Relaxed structures: Pm-3m ScPt3(110) on Fm-3m CaF2(110)

1 cell of ScPt3(110) on 1 of CaF2(110), with [001] along [1-10]; the film is strained by −3.4% and −3.4% in the plane and +4.0% along its normal. The learned potential PET-MAD placed the film on the substrate, for up to three pairs of terminations. DFT then relaxed up to 6 Å on each side of the interface, with the rest of the substrate held and the rest of the film rigid, and the same atoms of each slab alone.

The interface (10 Ca, 20 F, 15 Pt and 5 Sc atoms), relaxed in r2SCAN+rVV10:
50
Lattice="3.8374 0 0 0 5.4269 0 0 0 46.08" pbc="T T F"
F 0.003 1.426 6.828
F 0.003 4 6.836
Ca 1.921 2.713 7.016
Ca 0.001 0 8.687
F 1.921 1.349 8.79
F 1.921 4.078 8.792
F 0.001 1.355 10.674
Ca 1.919 2.713 10.71
F 0.001 4.071 10.675
Ca 0 0 12.604
F 1.919 1.357 12.604
F 1.919 4.07 12.604
F 0 1.357 14.522
Ca 1.919 2.713 14.522
F 0 4.07 14.522
Ca 0 0 16.441
F 1.919 1.357 16.441
F 1.919 4.07 16.441
F 0 1.357 18.36
Ca 1.919 2.713 18.36
F 0 4.07 18.36
F 1.918 1.352 20.272
F 1.918 4.073 20.272
Ca 3.837 5.426 20.284
F 3.836 1.345 22.209
Ca 1.918 2.712 22.169
F 3.837 4.078 22.208
F 1.917 1.454 24.11
F 1.918 3.972 24.108
Ca 3.835 5.424 24.171
Sc 1.915 2.708 26.035
Pt 1.914 5.421 26.564
Pt 3.833 1.411 27.562
Pt 3.833 4.004 27.562
Pt 1.914 2.708 29.079
Sc 1.914 5.421 29.189
Pt 3.833 1.357 30.568
Pt 3.833 4.058 30.568
Sc 1.914 2.708 32.02
Pt 1.914 5.421 32.02
Pt 3.833 1.351 33.48
Pt 3.833 4.064 33.48
Pt 1.914 2.709 34.92
Sc 1.915 5.421 34.913
Pt 3.833 1.35 36.347
Pt 3.833 4.068 36.347
Pt 1.916 5.425 37.799
Sc 1.915 2.712 37.86
Pt 3.834 1.369 39.195
Pt 3.833 4.054 39.197

The strained slab of Pm-3m ScPt3(110) alone (15 Pt and 5 Sc atoms), relaxed in r2SCAN+rVV10:
20
Lattice="3.8374 0 0 0 5.4269 0 0 0 25.92" pbc="T T F"
Sc 1.908 2.699 6.511
Pt 1.908 5.412 6.61
Pt 3.826 1.362 7.809
Pt 3.826 4.035 7.809
Pt 1.908 2.699 9.318
Sc 1.907 5.412 9.359
Pt 3.826 1.345 10.791
Pt 3.826 4.051 10.791
Sc 1.908 2.698 12.234
Pt 1.908 5.412 12.234
Pt 3.826 1.341 13.694
Pt 3.826 4.055 13.694
Pt 1.908 2.7 15.134
Sc 1.908 5.412 15.127
Pt 3.827 1.341 16.561
Pt 3.826 4.058 16.561
Pt 1.91 5.415 18.013
Sc 1.909 2.702 18.074
Pt 3.828 1.36 19.409
Pt 3.827 4.045 19.412

The interface (10 Ca, 20 F, 15 Pt and 5 Sc atoms), relaxed in r2SCAN+rVV10:
50
Lattice="3.8374 0 0 0 5.4269 0 0 0 46.08" pbc="T T F"
F 0.003 1.426 6.835
F 0.003 4 6.843
Ca 1.921 2.713 7.023
Ca 0.001 0 8.694
F 1.921 1.349 8.798
F 1.921 4.078 8.799
F 0.001 1.355 10.681
Ca 1.919 2.713 10.717
F 0.001 4.071 10.682
Ca 0 0 12.611
F 1.919 1.357 12.611
F 1.919 4.07 12.611
F 0 1.357 14.53
Ca 1.919 2.713 14.53
F 0 4.07 14.53
Ca 0 0 16.448
F 1.919 1.357 16.448
F 1.919 4.07 16.448
F 0 1.357 18.367
Ca 1.919 2.713 18.367
F 0 4.07 18.367
F 1.919 1.355 20.283
F 1.919 4.067 20.283
Ca 3.837 5.426 20.277
F 0 1.356 22.193
Ca 1.918 2.712 22.213
F 0 4.072 22.193
F 1.918 1.31 24.062
F 1.918 4.108 24.064
Ca 3.836 5.424 24.076
Pt 1.917 1.372 26.421
Pt 1.917 4.04 26.421
Sc 3.836 2.706 27.761
Pt 3.835 5.419 27.801
Pt 1.917 1.351 29.199
Pt 1.917 4.059 29.198
Pt 3.835 2.705 30.647
Sc 3.836 5.418 30.644
Pt 1.917 1.348 32.067
Pt 1.917 4.061 32.067
Sc 3.835 2.705 33.527
Pt 3.835 5.418 33.527
Pt 1.916 1.35 34.974
Pt 1.917 4.06 34.974
Sc 3.835 5.418 36.406
Pt 3.836 2.707 36.458
Pt 1.916 1.362 37.943
Pt 1.916 4.045 37.944
Pt 3.834 5.416 39.181
Sc 3.834 2.705 39.254

The strained slab of Pm-3m ScPt3(110) alone (15 Pt and 5 Sc atoms), relaxed in r2SCAN+rVV10:
20
Lattice="3.8374 0 0 0 5.4269 0 0 0 25.92" pbc="T T F"
Pt 1.915 1.361 6.498
Pt 1.915 4.043 6.497
Sc 3.834 2.702 7.846
Pt 3.834 5.415 7.913
Pt 1.915 1.338 9.357
Pt 1.915 4.065 9.357
Pt 3.834 2.701 10.789
Sc 3.834 5.414 10.8
Pt 1.915 1.344 12.227
Pt 1.915 4.057 12.227
Sc 3.834 2.7 13.687
Pt 3.834 5.414 13.687
Pt 1.915 1.346 15.134
Pt 1.915 4.056 15.134
Pt 3.834 2.703 16.617
Sc 3.833 5.414 16.566
Pt 1.915 1.358 18.102
Pt 1.915 4.041 18.104
Pt 3.833 5.411 19.34
Sc 3.832 2.701 19.414
